Relaxed structures from a DFT study of these cases:
- the reaction Zr(hfac)* + F* + Hhfac(g) → Zr(hfac)2* + HF(g) at the added Zr atom (originally bonded to 6 F) on β-ZrF4(100) with one added ZrF4 unit
- the reaction Zr(hfac)2* + 2 F* → ZrF2(hfac)2(g) at the added Zr atom (originally bonded to 6 F) on β-ZrF4(100) with one added ZrF4 unit
- the reaction Zr* + 4 F* → ZrF4(g) at the added Zr atom (originally bonded to 6 F) on β-ZrF4(100) with one added ZrF4 unit
- the reaction Zr* + 4 F* + 2 Hhfac(g) → ZrF2(hfac)2(g) + 2 HF(g) at the added Zr atom (originally bonded to 6 F) on β-ZrF4(100) with one added ZrF4 unit
- the etch reaction ZrF4(s) + 2 Hhfac(g) → ZrF2(hfac)2(g) + 2 HF(g) of bulk ZrF4 (C2/c)
- the added Zr atom (originally bonded to 6 F) carrying 1 hfac (the surface has 1 F fewer) on β-ZrF4(100) with one added ZrF4 unit
- the added Zr atom (originally bonded to 6 F) carrying 2 hfac (the surface has 2 F fewer) on β-ZrF4(100) with one added ZrF4 unit

They can include metastable forms and reference structures, such as a clean host or a free molecule. Learned potentials proposed many of the starting structures, and made any amorphous part.

A slab (C10F142H2O4Zr33), relaxed in r2SCAN+rVV10 with the first 54 atoms held:
191
Lattice="12.5928 0 0 3.1541 12.1914 0 0 0 35" pbc="T T F"
F 8.293 0.229 6.013
F 3.203 1.425 6
F 3.574 6.325 6.014
F 11.076 7.521 6
F 10.513 4.226 6.604
F 6.764 6.041 6.618
F 5.794 10.322 6.604
F 14.638 12.137 6.617
F 1.495 4.386 6.896
F 9.369 10.482 6.896
F 5.878 0.895 7.079
F 13.751 6.991 7.079
F 4.005 3.724 7.285
F 11.879 9.819 7.285
Zr 4.113 1.719 7.613
Zr 2.83 5.574 7.57
Zr 11.987 7.815 7.613
Zr 10.704 11.67 7.57
F 10.845 2.102 8.087
F 6.126 8.197 8.088
F 8.74 5.354 8.188
F 4.021 11.45 8.188
F 11.486 5.972 8.32
F 6.767 12.068 8.32
F 4.787 5.819 8.4
F 12.66 11.915 8.4
Zr 11.532 0.152 8.48
Zr 10.416 4.125 8.471
Zr 6.812 6.248 8.48
Zr 5.697 10.221 8.471
F 7.436 0.999 9.049
F 2.662 2.151 9
F 2.717 7.094 9.049
F 10.536 8.247 9.001
F 0.376 1.393 9.327
F 5.309 2.244 9.284
F 8.855 3.015 9.265
F 12.305 3.808 9.312
F 6.688 4.335 9.289
F 8.249 7.488 9.327
F 13.182 8.34 9.285
F 4.135 9.111 9.265
F 7.586 9.904 9.312
F 14.561 10.431 9.289
F 2.225 4.56 9.396
F 10.1 10.656 9.396
F 10.72 0.757 10.428
Zr 7.088 2.545 10.386
Zr 1.327 2.974 10.4
F 10.132 5.055 10.414
F 6.001 6.853 10.428
Zr 2.369 8.641 10.386
Zr 9.201 9.069 10.4
F 5.413 11.15 10.414
F 14.087 7.043 11.43
F 9.705 7.291 11.435
F 6.188 0.984 11.464
F 1.841 1.196 11.458
F 8.637 1.626 11.486
F 3.106 3.363 11.483
F 8.032 4.032 11.47
F 3.929 7.746 11.511
F 10.99 9.42 11.453
F 3.319 10.145 11.472
F 8.66 10.748 11.522
F 12.284 2.458 11.561
F 5.616 3.491 11.551
F 13.419 4.626 11.579
F 7.551 8.557 11.552
F 13.515 9.588 11.561
Zr 9.383 5.386 12.332
F 7.49 6.174 12.326
F 12.226 0.101 12.357
Zr 10.607 1.469 12.362
F 10.293 3.483 12.367
Zr 5.892 7.559 12.37
F 5.582 9.596 12.417
Zr 4.669 11.485 12.351
F 5.085 5.698 12.811
F 11.393 5.673 12.762
F 6.676 11.807 12.783
F 13.002 11.786 12.759
F 10.587 11.31 12.981
F 12.456 7.891 13.104
Zr 12.165 9.93 13.135
F 4.629 1.793 13.231
Zr 4.3 3.806 13.171
F 2.686 5.187 13.221
Zr 13.389 6.006 13.185
Zr 8.699 12.081 13.169
F 2.582 2.807 13.936
F 9.397 6.77 13.907
F 2.21 7.436 13.87
F 1.487 0.605 13.991
F 9.299 1.8 13.976
F 6.282 3.637 14.03
F 8.67 4.351 14.034
F 4.632 7.937 14.043
F 7.119 7.922 14.03
F 10.551 9.014 14.012
F 8.384 10.152 13.988
F 6.927 1.207 14.055
F 11.809 1.871 14.074
F 13.052 4.088 14.101
F 3.868 10.398 14.062
F 13.98 9.745 14.162
F 4.916 0.167 15.15
Zr 0.976 2.312 15.125
Zr 7.846 2.753 15.147
F 4.182 4.408 15.134
F 12.758 6.377 15.107
Zr 8.878 8.384 15.105
Zr 3.072 8.79 15.128
F 11.909 10.951 15.051
F 9.642 3.153 16.129
F 3.561 6.906 16.098
F 10.545 7.594 16.063
F 0.22 0.698 16.245
F 2.678 1.413 16.167
F 6.057 2.274 16.235
F 8.145 6.793 16.232
F 9.689 10.034 16.204
F 8.264 0.982 16.291
F 1.941 3.772 16.253
F 14.082 8.199 16.257
F 7.352 9.142 16.271
F 15.071 10.427 16.42
F 12.173 3.086 16.489
F 7.462 4.273 16.502
F 4.672 9.193 16.457
Zr 4.529 1.159 17.045
F 12.124 9.377 16.957
Zr 11.175 11.2 16.975
Zr 3.356 5.088 17.057
F 6.827 11.443 17.15
F 5.414 5.456 17.165
Zr 12.395 7.262 17.171
F 11.484 5.439 17.321
F 14.061 5.896 17.3
F 6.284 0.041 17.485
F 4.06 3.14 17.501
F 13.09 11.733 17.647
Zr 7.316 5.826 17.944
Zr 6.108 9.693 17.908
Zr 15.168 11.821 17.89
Zr 10.716 3.509 17.972
F 6.158 7.632 18.018
F 4.519 11.23 18.024
F 9.19 4.926 18.226
F 11.746 1.529 18.449
F 10.806 7.74 18.548
F 9.343 2.368 18.661
F 10.654 10.35 18.727
F 13.279 7.749 18.786
F 8.003 9.725 18.771
F 4.273 0.986 18.917
F 3.447 5.336 18.918
F 8.401 7.253 18.94
F 11.687 4.014 19.528
F 6.734 4.956 19.504
F 14.969 11.002 19.567
F 5.465 9.551 19.688
Zr 9.606 8.743 19.946
F 6.433 1.071 20.811
O 11.498 8.98 20.911
O 9.46 10.62 20.947
O 9.863 6.935 21.032
F 14.674 8.407 21.103
O 7.877 8.542 21.217
F 9.631 4.3 21.368
C 12.333 8.188 21.431
C 10.847 6.327 21.545
C 8.512 11.265 21.482
C 12.122 6.842 21.71
C 5.697 0.54 21.784
F 5.44 7.66 21.762
C 7.091 9.366 21.758
F 13.606 10.142 21.847
F 4.596 1.278 21.947
C 13.669 8.818 21.877
C 7.292 10.739 21.876
C 10.476 4.966 22.151
H 12.899 6.25 22.17
H 6.544 11.365 22.334
F 11.549 4.209 22.382
C 5.865 8.724 22.429
F 4.858 9.594 22.552
F 6.408 0.593 22.923
F 13.944 8.437 23.139
F 9.863 5.188 23.327
F 6.225 8.33 23.666

A slab (C10F142H2O4Zr33), relaxed in r2SCAN+rVV10 with the first 54 atoms held:
191
Lattice="12.5928 0 0 3.1541 12.1914 0 0 0 35" pbc="T T F"
F 8.293 0.229 6.013
F 3.203 1.425 6
F 3.574 6.325 6.014
F 11.076 7.521 6
F 10.513 4.226 6.604
F 6.764 6.041 6.618
F 5.794 10.322 6.604
F 14.638 12.137 6.617
F 1.495 4.386 6.896
F 9.369 10.482 6.896
F 5.878 0.895 7.079
F 13.751 6.991 7.079
F 4.005 3.724 7.285
F 11.879 9.819 7.285
Zr 4.113 1.719 7.613
Zr 2.83 5.574 7.57
Zr 11.987 7.815 7.613
Zr 10.704 11.67 7.57
F 10.845 2.102 8.087
F 6.126 8.197 8.088
F 8.74 5.354 8.188
F 4.021 11.45 8.188
F 11.486 5.972 8.32
F 6.767 12.068 8.32
F 4.787 5.819 8.4
F 12.66 11.915 8.4
Zr 11.532 0.152 8.48
Zr 10.416 4.125 8.471
Zr 6.812 6.248 8.48
Zr 5.697 10.221 8.471
F 7.436 0.999 9.049
F 2.662 2.151 9
F 2.717 7.094 9.049
F 10.536 8.247 9.001
F 0.376 1.393 9.327
F 5.309 2.244 9.284
F 8.855 3.015 9.265
F 12.305 3.808 9.312
F 6.688 4.335 9.289
F 8.249 7.488 9.327
F 13.182 8.34 9.285
F 4.135 9.111 9.265
F 7.586 9.904 9.312
F 14.561 10.431 9.289
F 2.225 4.56 9.396
F 10.1 10.656 9.396
F 10.72 0.757 10.428
Zr 7.088 2.545 10.386
Zr 1.327 2.974 10.4
F 10.132 5.055 10.414
F 6.001 6.853 10.428
Zr 2.369 8.641 10.386
Zr 9.201 9.069 10.4
F 5.413 11.15 10.414
F 14.084 7.047 11.433
F 9.707 7.293 11.44
F 10.995 9.419 11.444
F 6.185 0.986 11.462
F 1.841 1.195 11.457
F 8.637 1.625 11.485
F 3.104 3.362 11.484
F 8.034 4.03 11.47
F 3.929 7.745 11.512
F 3.32 10.143 11.473
F 8.659 10.747 11.52
F 12.286 2.457 11.563
F 5.615 3.493 11.55
F 13.416 4.629 11.575
F 7.553 8.556 11.555
F 13.516 9.586 11.561
Zr 9.383 5.387 12.331
F 7.49 6.172 12.318
F 12.227 0.1 12.356
Zr 10.608 1.469 12.361
F 10.296 3.483 12.366
Zr 5.892 7.558 12.371
F 5.584 9.596 12.418
Zr 4.67 11.485 12.352
F 5.085 5.7 12.813
F 11.391 5.676 12.769
F 6.676 11.809 12.78
F 13.004 11.784 12.754
F 10.586 11.315 12.969
F 12.455 7.89 13.121
Zr 12.164 9.93 13.129
F 4.627 1.794 13.229
Zr 4.299 3.807 13.171
F 2.685 5.186 13.216
Zr 13.39 6.004 13.187
Zr 8.697 12.082 13.167
F 2.584 2.808 13.942
F 9.385 6.761 13.918
F 2.213 7.437 13.873
F 1.488 0.606 13.991
F 9.296 1.799 13.972
F 6.278 3.637 14.028
F 8.669 4.349 14.027
F 4.636 7.941 14.048
F 7.123 7.903 14.036
F 10.532 9.019 13.986
F 8.379 10.156 13.986
F 6.923 1.206 14.057
F 11.806 1.861 14.08
F 13.048 4.076 14.088
F 3.873 10.398 14.067
F 13.981 9.743 14.162
F 11.906 10.95 15.03
Zr 0.974 2.311 15.126
Zr 7.847 2.757 15.141
F 4.177 4.416 15.131
F 12.782 6.355 15.115
Zr 8.879 8.389 15.104
Zr 3.072 8.79 15.133
F 4.91 0.167 15.15
F 10.579 7.596 16.02
F 9.633 3.153 16.129
F 3.557 6.905 16.094
F 2.679 1.419 16.169
F 6.069 2.288 16.244
F 7.325 9.166 16.229
F 9.692 10.023 16.21
F 0.234 0.693 16.254
F 8.263 0.988 16.279
F 1.927 3.783 16.251
F 8.191 6.84 16.314
F 14.084 8.197 16.27
F 15.071 10.43 16.413
F 12.163 3.087 16.484
F 7.466 4.304 16.472
F 4.661 9.186 16.489
F 12.126 9.384 16.942
Zr 4.533 1.173 17.043
Zr 11.179 11.209 16.954
Zr 3.346 5.095 17.057
F 5.412 5.464 17.154
Zr 12.383 7.268 17.174
F 6.824 11.456 17.192
F 11.462 5.452 17.347
F 14.056 5.907 17.326
F 6.282 0.036 17.469
F 4.059 3.158 17.486
F 13.098 11.755 17.602
Zr 6.132 9.688 17.914
Zr 15.168 11.813 17.894
Zr 10.719 3.501 17.976
Zr 7.303 5.807 17.952
F 6.173 7.627 18.024
F 4.495 11.184 18.08
F 9.171 4.896 18.246
F 11.76 1.516 18.447
F 10.702 7.804 18.509
F 9.356 2.335 18.658
F 8.104 9.632 18.674
F 10.741 10.417 18.741
F 13.195 7.755 18.809
F 4.288 1.034 18.909
F 3.472 5.355 18.914
F 8.333 7.15 19.106
F 11.715 3.956 19.517
F 6.703 4.891 19.49
F 14.847 11.009 19.569
F 5.642 9.595 19.729
Zr 9.592 8.759 19.955
F 6.808 1.427 20.178
O 9.384 10.733 20.849
O 11.421 9.022 20.99
O 9.983 6.935 21.065
F 9.454 3.903 21.2
O 7.938 8.64 21.277
F 14.099 8.835 21.322
C 10.237 11.565 21.256
C 6.584 0.825 21.361
F 5.073 7.502 21.504
C 12.045 10.006 21.484
F 5.291 0.882 21.637
C 11.567 11.303 21.583
C 9.235 6.178 21.736
C 7.378 7.688 21.898
H 12.189 12.084 21.989
C 9.837 4.814 22.114
C 7.932 6.445 22.147
C 13.398 9.635 22.11
F 11.158 4.856 22.157
F 7.255 1.511 22.297
C 5.953 7.968 22.401
F 14.126 10.72 22.394
F 5.743 9.264 22.584
H 7.384 5.712 22.716
F 9.382 4.401 23.307
F 13.155 8.987 23.265
F 5.726 7.333 23.562

A slab (C10F142H2O4Zr33), relaxed in r2SCAN+rVV10 with the first 54 atoms held:
191
Lattice="12.5928 0 0 3.1541 12.1914 0 0 0 35" pbc="T T F"
F 8.293 0.229 6.013
F 3.203 1.425 6
F 3.574 6.325 6.014
F 11.076 7.521 6
F 10.513 4.226 6.604
F 6.764 6.041 6.618
F 5.794 10.322 6.604
F 14.638 12.137 6.617
F 1.495 4.386 6.896
F 9.369 10.482 6.896
F 5.878 0.895 7.079
F 13.751 6.991 7.079
F 4.005 3.724 7.285
F 11.879 9.819 7.285
Zr 4.113 1.719 7.613
Zr 2.83 5.574 7.57
Zr 11.987 7.815 7.613
Zr 10.704 11.67 7.57
F 10.845 2.102 8.087
F 6.126 8.197 8.088
F 8.74 5.354 8.188
F 4.021 11.45 8.188
F 11.486 5.972 8.32
F 6.767 12.068 8.32
F 4.787 5.819 8.4
F 12.66 11.915 8.4
Zr 11.532 0.152 8.48
Zr 10.416 4.125 8.471
Zr 6.812 6.248 8.48
Zr 5.697 10.221 8.471
F 7.436 0.999 9.049
F 2.662 2.151 9
F 2.717 7.094 9.049
F 10.536 8.247 9.001
F 0.376 1.393 9.327
F 5.309 2.244 9.284
F 8.855 3.015 9.265
F 12.305 3.808 9.312
F 6.688 4.335 9.289
F 8.249 7.488 9.327
F 13.182 8.34 9.285
F 4.135 9.111 9.265
F 7.586 9.904 9.312
F 14.561 10.431 9.289
F 2.225 4.56 9.396
F 10.1 10.656 9.396
F 10.72 0.757 10.428
Zr 7.088 2.545 10.386
Zr 1.327 2.974 10.4
F 10.132 5.055 10.414
F 6.001 6.853 10.428
Zr 2.369 8.641 10.386
Zr 9.201 9.069 10.4
F 5.413 11.15 10.414
F 14.085 7.047 11.433
F 9.707 7.292 11.439
F 10.995 9.418 11.444
F 6.184 0.987 11.463
F 1.841 1.195 11.457
F 8.637 1.625 11.485
F 3.105 3.362 11.484
F 8.034 4.03 11.469
F 3.929 7.745 11.512
F 3.32 10.143 11.472
F 8.658 10.748 11.519
F 12.286 2.458 11.564
F 5.615 3.492 11.551
F 13.417 4.628 11.576
F 7.553 8.556 11.556
F 13.516 9.586 11.561
Zr 9.383 5.387 12.33
F 7.489 6.172 12.319
F 12.228 0.1 12.354
Zr 10.608 1.469 12.361
F 10.296 3.483 12.366
Zr 5.892 7.558 12.371
F 5.584 9.596 12.419
Zr 4.67 11.485 12.351
F 5.085 5.7 12.814
F 11.391 5.676 12.769
F 6.676 11.809 12.78
F 13.004 11.784 12.753
F 10.586 11.315 12.966
F 12.456 7.89 13.118
Zr 12.164 9.93 13.128
F 4.627 1.794 13.233
Zr 4.298 3.807 13.172
F 2.685 5.187 13.217
Zr 13.39 6.004 13.188
Zr 8.697 12.081 13.167
F 2.58 2.808 13.938
F 9.385 6.764 13.915
F 2.213 7.437 13.874
F 1.487 0.605 13.992
F 9.296 1.8 13.971
F 6.279 3.637 14.028
F 8.67 4.351 14.027
F 4.635 7.941 14.048
F 7.122 7.904 14.037
F 10.536 9.02 13.989
F 8.38 10.154 13.983
F 6.923 1.205 14.059
F 11.805 1.859 14.082
F 13.046 4.077 14.09
F 3.869 10.398 14.064
F 13.977 9.742 14.165
F 11.905 10.958 15.026
Zr 0.974 2.311 15.126
Zr 7.847 2.758 15.141
F 4.177 4.413 15.132
F 12.782 6.358 15.115
Zr 8.88 8.39 15.103
Zr 3.073 8.79 15.133
F 4.911 0.163 15.151
F 10.577 7.593 16.021
F 9.635 3.156 16.127
F 3.563 6.905 16.097
F 2.683 1.423 16.163
F 6.067 2.288 16.244
F 1.925 3.786 16.249
F 7.329 9.169 16.231
F 9.693 10.022 16.207
F 0.242 0.693 16.262
F 8.263 0.992 16.281
F 8.189 6.838 16.309
F 14.089 8.197 16.274
F 15.072 10.433 16.415
F 12.164 3.084 16.486
F 7.467 4.303 16.474
F 4.664 9.193 16.483
F 12.126 9.383 16.93
Zr 11.18 11.211 16.949
Zr 4.533 1.172 17.043
Zr 3.345 5.094 17.059
F 5.411 5.451 17.164
Zr 12.384 7.27 17.173
F 6.811 11.46 17.192
F 11.468 5.451 17.347
F 14.057 5.91 17.327
F 6.281 0.032 17.464
F 4.054 3.154 17.488
F 13.097 11.754 17.599
Zr 6.131 9.686 17.914
Zr 15.167 11.812 17.897
Zr 10.718 3.504 17.977
Zr 7.304 5.81 17.951
F 6.169 7.623 18.003
F 4.491 11.177 18.099
F 9.176 4.91 18.241
F 11.751 1.515 18.448
F 10.702 7.802 18.508
F 9.348 2.344 18.653
F 8.099 9.647 18.678
F 10.745 10.411 18.733
F 13.196 7.764 18.806
F 4.297 1.031 18.911
F 3.465 5.348 18.917
F 8.324 7.168 19.102
F 11.71 3.954 19.523
F 6.715 4.898 19.495
F 14.835 11.012 19.572
F 5.629 9.554 19.725
Zr 9.593 8.768 19.952
F 6.844 1.428 20.158
O 9.407 10.746 20.842
O 11.427 9.014 20.984
F 9.395 3.943 21.148
O 9.947 6.952 21.073
C 10.269 11.57 21.246
C 6.628 0.834 21.347
O 7.936 8.69 21.279
F 14.108 8.808 21.31
C 12.061 9.993 21.476
F 5.337 0.9 21.633
C 11.597 11.295 21.572
C 9.18 6.204 21.737
F 5.035 7.577 21.658
C 7.364 7.76 21.917
H 12.227 12.07 21.976
C 9.758 4.825 22.097
C 13.41 9.607 22.102
F 11.078 4.854 22.179
C 7.887 6.5 22.155
F 7.309 1.52 22.274
F 14.146 10.684 22.397
C 5.967 8.089 22.473
F 5.78 9.396 22.584
H 7.327 5.78 22.731
F 9.266 4.384 23.265
F 13.159 8.951 23.251
F 5.801 7.532 23.684

A slab (C10F142H2O4Zr33), relaxed in r2SCAN+rVV10 with the first 54 atoms held:
191
Lattice="12.5928 0 0 3.1541 12.1914 0 0 0 35" pbc="T T F"
F 8.293 0.229 6.013
F 3.203 1.425 6
F 3.574 6.325 6.014
F 11.076 7.521 6
F 10.513 4.226 6.604
F 6.764 6.041 6.618
F 5.794 10.322 6.604
F 14.638 12.137 6.617
F 1.495 4.386 6.896
F 9.369 10.482 6.896
F 5.878 0.895 7.079
F 13.751 6.991 7.079
F 4.005 3.724 7.285
F 11.879 9.819 7.285
Zr 4.113 1.719 7.613
Zr 2.83 5.574 7.57
Zr 11.987 7.815 7.613
Zr 10.704 11.67 7.57
F 10.845 2.102 8.087
F 6.126 8.197 8.088
F 8.74 5.354 8.188
F 4.021 11.45 8.188
F 11.486 5.972 8.32
F 6.767 12.068 8.32
F 4.787 5.819 8.4
F 12.66 11.915 8.4
Zr 11.532 0.152 8.48
Zr 10.416 4.125 8.471
Zr 6.812 6.248 8.48
Zr 5.697 10.221 8.471
F 7.436 0.999 9.049
F 2.662 2.151 9
F 2.717 7.094 9.049
F 10.536 8.247 9.001
F 0.376 1.393 9.327
F 5.309 2.244 9.284
F 8.855 3.015 9.265
F 12.305 3.808 9.312
F 6.688 4.335 9.289
F 8.249 7.488 9.327
F 13.182 8.34 9.285
F 4.135 9.111 9.265
F 7.586 9.904 9.312
F 14.561 10.431 9.289
F 2.225 4.56 9.396
F 10.1 10.656 9.396
F 10.72 0.757 10.428
Zr 7.088 2.545 10.386
Zr 1.327 2.974 10.4
F 10.132 5.055 10.414
F 6.001 6.853 10.428
Zr 2.369 8.641 10.386
Zr 9.201 9.069 10.4
F 5.413 11.15 10.414
F 14.068 7.059 11.447
F 6.194 0.971 11.453
F 1.84 1.19 11.454
F 8.639 1.632 11.483
F 3.103 3.35 11.473
F 5.618 3.493 11.544
F 8.035 4.039 11.461
F 9.71 7.299 11.451
F 3.923 7.74 11.511
F 10.994 9.443 11.452
F 3.316 10.141 11.479
F 8.673 10.737 11.544
F 12.292 2.451 11.567
F 13.401 4.634 11.558
F 7.556 8.555 11.558
F 13.507 9.577 11.557
Zr 9.384 5.391 12.332
F 7.491 6.178 12.327
F 12.222 0.093 12.365
Zr 10.608 1.468 12.359
F 10.306 3.488 12.363
Zr 5.895 7.558 12.374
F 5.58 9.585 12.4
Zr 4.668 11.482 12.35
F 5.084 5.7 12.797
F 11.39 5.696 12.764
F 6.671 11.789 12.784
F 12.991 11.783 12.751
Zr 12.169 9.926 13.147
F 10.585 11.32 13.057
F 4.604 1.789 13.183
Zr 4.293 3.809 13.154
F 2.68 5.178 13.157
Zr 13.39 5.996 13.184
F 12.471 7.899 13.191
Zr 8.687 12.085 13.17
F 2.215 7.39 13.915
F 10.474 8.999 13.926
F 1.495 0.627 13.976
F 6.894 1.254 14.008
F 9.293 1.795 13.959
F 2.602 2.814 13.963
F 6.234 3.649 14.034
F 8.65 4.328 13.992
F 9.37 6.732 13.959
F 4.63 7.929 14.045
F 8.367 10.187 14.045
F 11.799 1.859 14.08
F 13.055 4.053 14.051
F 7.133 7.916 14.053
F 14.082 9.753 14.088
F 3.933 10.407 14.083
Zr 0.974 2.314 15.112
Zr 7.83 2.751 15.11
F 4.122 4.474 15.102
F 12.78 6.282 15.122
Zr 8.894 8.404 15.122
Zr 3.072 8.802 15.124
F 11.999 10.757 15.071
F 4.892 0.213 15.151
F 10.66 7.621 15.98
F 9.601 3.154 16.119
F 0.245 0.699 16.219
F 8.228 0.964 16.194
F 2.678 1.409 16.193
F 3.509 6.973 16.152
F 13.972 8.24 16.219
F 6.079 2.302 16.267
F 1.898 3.785 16.264
F 7.356 9.187 16.252
F 9.749 9.989 16.287
F 7.45 4.362 16.35
F 8.271 6.883 16.407
F 4.726 9.187 16.433
F 12.136 3.1 16.456
F 15.153 10.364 16.464
Zr 3.326 5.105 17.033
F 5.374 5.482 17.04
Zr 11.223 11.249 17.026
Zr 4.539 1.178 17.061
Zr 12.36 7.261 17.147
F 12.09 9.372 17.233
F 14.051 5.941 17.314
F 6.885 11.435 17.278
F 13.257 11.868 17.292
F 11.428 5.46 17.353
F 6.255 0.022 17.458
F 4.051 3.175 17.463
Zr 7.235 5.737 17.907
Zr 6.122 9.654 17.904
Zr 15.205 11.858 17.874
Zr 10.692 3.478 17.956
F 6.16 7.588 17.961
F 4.537 11.196 18.051
F 9.125 4.861 18.201
F 11.837 1.581 18.447
F 10.424 7.857 18.53
F 9.358 2.265 18.588
F 8.014 9.461 18.814
F 4.286 1.076 18.939
F 3.486 5.377 18.888
F 12.954 7.486 18.938
F 11.275 11.114 18.903
F 6.59 4.568 19.234
F 8.097 6.932 19.319
F 11.517 4.027 19.585
F 14.88 11.124 19.568
F 5.474 9.476 19.685
Zr 9.377 8.369 20.178
F 6.669 0.815 20.43
O 9.479 10.349 20.87
O 11.312 8.504 21.027
F 13.836 9.25 21.026
O 9.559 6.593 21.312
C 8.635 11.17 21.345
F 9.327 3.904 21.406
C 6.025 0.405 21.517
F 1.883 7.242 21.526
C 12.141 7.649 21.453
O 7.664 8.522 21.473
C 10.543 5.903 21.722
C 13.551 8.181 21.746
F 5.053 1.274 21.802
C 11.858 6.327 21.775
C 7.364 10.851 21.79
C 6.981 9.509 21.857
H 12.637 5.667 22.119
F 5.142 8.029 22.103
H 6.71 11.62 22.167
C 10.134 4.528 22.262
F 6.894 0.399 22.542
F 11.19 3.751 22.508
F 4.769 10.132 22.473
C 5.669 9.15 22.574
F 13.608 8.52 23.051
F 9.465 4.703 23.414
F 5.943 8.972 23.881
